Relaxed crystal structures

Ba3ZrO5 (P63/mmc), relaxed in r2SCAN:
{"group": "P6_3/mmc", "cell": {"a": 7.089, "c": 7.773}, "sites": [["Ba", "6g", 0.5, 0, 0], ["Zr", "2b", 0, 0, 0.25], ["O", "2a", 0, 0, 0], ["O", "2c", "1/3", "2/3", 0.25], ["O", "6h", 0.8298, 0.6596, 0.25]]}

Ba3ZrO5 (P4/ncc), relaxed in r2SCAN:
{"group": "P4/ncc", "origin": 2, "cell": {"a": 7.628, "c": 12.228}, "sites": [["Zr", "4b", 0.75, 0.25, 0], ["Ba", "8f", 0.9496, 0.0504, 0.25], ["Ba", "4c", 0.25, 0.25, 0.0099], ["O", "4c", 0.25, 0.25, 0.301], ["O", "16g", 0.933, 0.3355, 0.0994]]}

Ba3ZrO5 (Pnma), relaxed in r2SCAN:
{"group": "Pnma", "cell": {"a": 13.317, "b": 6.426, "c": 8.035}, "sites": [["Ba", "4c", 0.9015, 0.25, 0.8864], ["Ba", "4c", 0.3098, 0.25, 0.1166], ["Ba", "4c", 0.0794, 0.25, 0.3786], ["Zr", "4c", 0.6489, 0.25, 0.6886], ["O", "8d", 0.443, 0.9653, 0.1956], ["O", "8d", 0.2321, 0.5334, 0.3107], ["O", "4c", 0.0965, 0.25, 0.0378]]}

Ba3ZrO5 (P4/nmm), relaxed in r2SCAN:
{"group": "P4/nmm", "origin": 2, "cell": {"a": 4.157, "c": 75.619}, "sites": [["Zr", "2c", 0.25, 0.25, 0.0449], ["Zr", "2c", 0.25, 0.25, 0.8654], ["Zr", "2c", 0.25, 0.25, 0.2243], ["Zr", "2c", 0.25, 0.25, 0.6861], ["O", "4f", 0.75, 0.25, 0.0449], ["O", "4f", 0.75, 0.25, 0.1346], ["O", "4f", 0.75, 0.25, 0.2243], ["O", "4f", 0.75, 0.25, 0.314], ["O", "2c", 0.25, 0.25, 0.0167], ["O", "2c", 0.25, 0.25, 0.073], ["O", "2c", 0.25, 0.25, 0.8936], ["O", "2c", 0.25, 0.25, 0.8373], ["O", "2c", 0.25, 0.25, 0.1961], ["O", "2c", 0.25, 0.25, 0.2524], ["O", "2c", 0.25, 0.25, 0.7142], ["O", "2c", 0.25, 0.25, 0.6579], ["Ba", "2c", 0.25, 0.25, 0.9817], ["Ba", "2c", 0.25, 0.25, 0.9286], ["Ba", "2c", 0.25, 0.25, 0.108], ["Ba", "2c", 0.25, 0.25, 0.1611], ["Ba", "2c", 0.25, 0.25, 0.8023], ["Ba", "2c", 0.25, 0.25, 0.7492], ["Ba", "2c", 0.25, 0.25, 0.2875], ["Ba", "2c", 0.25, 0.25, 0.3407], ["Ba", "2c", 0.25, 0.25, 0.6233], ["O", "2c", 0.25, 0.25, 0.3764], ["Ba", "2c", 0.25, 0.25, 0.4118], ["O", "2c", 0.25, 0.25, 0.5881], ["Ba", "2c", 0.25, 0.25, 0.5529], ["O", "2c", 0.25, 0.25, 0.447], ["Ba", "2c", 0.25, 0.25, 0.4824], ["O", "2c", 0.25, 0.25, 0.5176]]}

Ba3ZrO5 (C2), relaxed in r2SCAN:
{"group": "C2", "cell": {"a": 14.089, "b": 4.182, "c": 12.51, "beta": 117.88}, "sites": [["Zr", "4c", 0.1186, 0, 0.1855], ["O", "4c", 0.1152, 0.5002, 0.1801], ["O", "2a", 0, -0.0041, 0], ["O", "4c", 0.232, -0.0148, 0.3689], ["O", "4c", 0.2417, 0.012, 0.1319], ["O", "4c", 0.9911, 0.0079, 0.2305], ["Ba", "4c", 0.1123, 0.4981, 0.9498], ["Ba", "4c", 0.3436, 0.4905, 0.302], ["Ba", "4c", 0.1101, 0.5108, 0.4057], ["O", "2b", 0, 0.769, 0.5]]}

Ba3ZrO5 (C2/m), relaxed in r2SCAN:
{"group": "C2/m", "cell": {"a": 14.017, "b": 4.158, "c": 12.463, "beta": 116.97}, "sites": [["Zr", "4i", 0.1151, 0, 0.1868], ["O", "4i", 0.1113, 0.5, 0.1825], ["O", "2a", 0, 0, 0], ["O", "4i", 0.2305, 0, 0.3692], ["O", "4i", 0.2389, 0, 0.1301], ["O", "4i", 0.9869, 0, 0.2283], ["Ba", "4i", 0.1134, 0.5, 0.9516], ["Ba", "4i", 0.3362, 0.5, 0.2944], ["Ba", "4i", 0.1038, 0.5, 0.411], ["O", "2c", 0, 0, 0.5]]}

Ba3ZrO5 (P-4n2), relaxed in r2SCAN:
{"group": "P-4n2", "cell": {"a": 12.497, "c": 4.176}, "sites": [["Zr", "4g", 0.1211, 0.6211, 0.25], ["O", "2c", 0, 0.5, 0.25], ["O", "4f", 0.6177, 0.8823, 0.25], ["O", "4g", 0.2396, 0.7396, 0.25], ["O", "8i", -0.0026, 0.7378, 0.2531], ["Ba", "4g", 0.3903, 0.8903, 0.25], ["Ba", "8i", 0.1138, 0.8462, 0.7618], ["O", "2a", 0, 0, 0]]}

Ba3ZrO5 (C2), relaxed in r2SCAN:
{"group": "C2", "cell": {"a": 14.091, "b": 4.184, "c": 24.987, "beta": 117.81}, "sites": [["Zr", "2a", 0, 0.0054, 0], ["O", "2a", 0, 0.5052, 0], ["O", "4c", 0.1109, -0.0107, 0.094], ["O", "4c", 0.1302, 0.0209, 0.979], ["Ba", "4c", 0.2267, 0.4973, 0.0621], ["Ba", "4c", -0.0061, 0.5138, 0.1118], ["O", "4c", 0.3821, 0.2613, 0.1593], ["Zr", "2b", 0, 0, 0.5], ["O", "2b", 0, 0.5, 0.5], ["O", "4c", 0.1208, -0.0018, 0.5903], ["Zr", "4c", 0.238, 0.0012, 0.6837], ["O", "4c", 0.234, 0.5015, 0.6806], ["O", "4c", 0.3502, -0.0133, 0.7754], ["O", "4c", 0.1199, 0.0024, 0.4712], ["O", "4c", 0.3613, 0.013, 0.6573], ["O", "4c", 0.1101, 0.008, 0.706], ["Ba", "4c", 0.2301, 0.4989, 0.5643], ["Ba", "4c", 0.0053, 0.5, 0.6163], ["Ba", "4c", 0.4627, 0.4916, 0.742], ["Ba", "4c", 0.2292, 0.512, 0.7935]]}

Ba3ZrO5 (C2/c), relaxed in r2SCAN:
{"group": "C2/c", "cell": {"a": 14.089, "b": 4.181, "c": 25.022, "beta": 117.88}, "sites": [["Zr", "8f", 0.1186, 0.0012, 0.0928], ["O", "8f", 0.1152, 0.5014, 0.09], ["O", "4a", 0, 0, 0], ["O", "8f", 0.232, 0.9873, 0.1845], ["O", "8f", 0.2418, 0.0111, 0.066], ["O", "8f", 0.9911, 0.0067, 0.1152], ["Ba", "8f", 0.1123, 0.4995, 0.9749], ["Ba", "8f", 0.3436, 0.4914, 0.151], ["Ba", "8f", 0.1101, 0.512, 0.2029], ["O", "4e", 0, 0.7703, 0.25]]}

Ba3ZrO5 (P2/c), relaxed in r2SCAN:
{"group": "P2/c", "cell": {"a": 12.51, "b": 4.181, "c": 14.091, "beta": 117.86}, "sites": [["Zr", "4g", 0.1856, 0.2525, 0.3685], ["O", "4g", 0.1802, 0.7505, 0.3651], ["O", "2e", 0, 0.2501, 0.25], ["O", "4g", 0.3691, 0.2438, 0.4816], ["O", "4g", 0.1321, 0.2423, 0.4918], ["O", "4g", 0.2302, 0.2516, 0.2408], ["Ba", "4g", 0.9499, 0.7515, 0.3624], ["Ba", "4g", 0.3019, 0.7601, 0.5934], ["Ba", "4g", 0.4057, 0.7615, 0.3601], ["O", "2f", 0.5, 0.0206, 0.25]]}
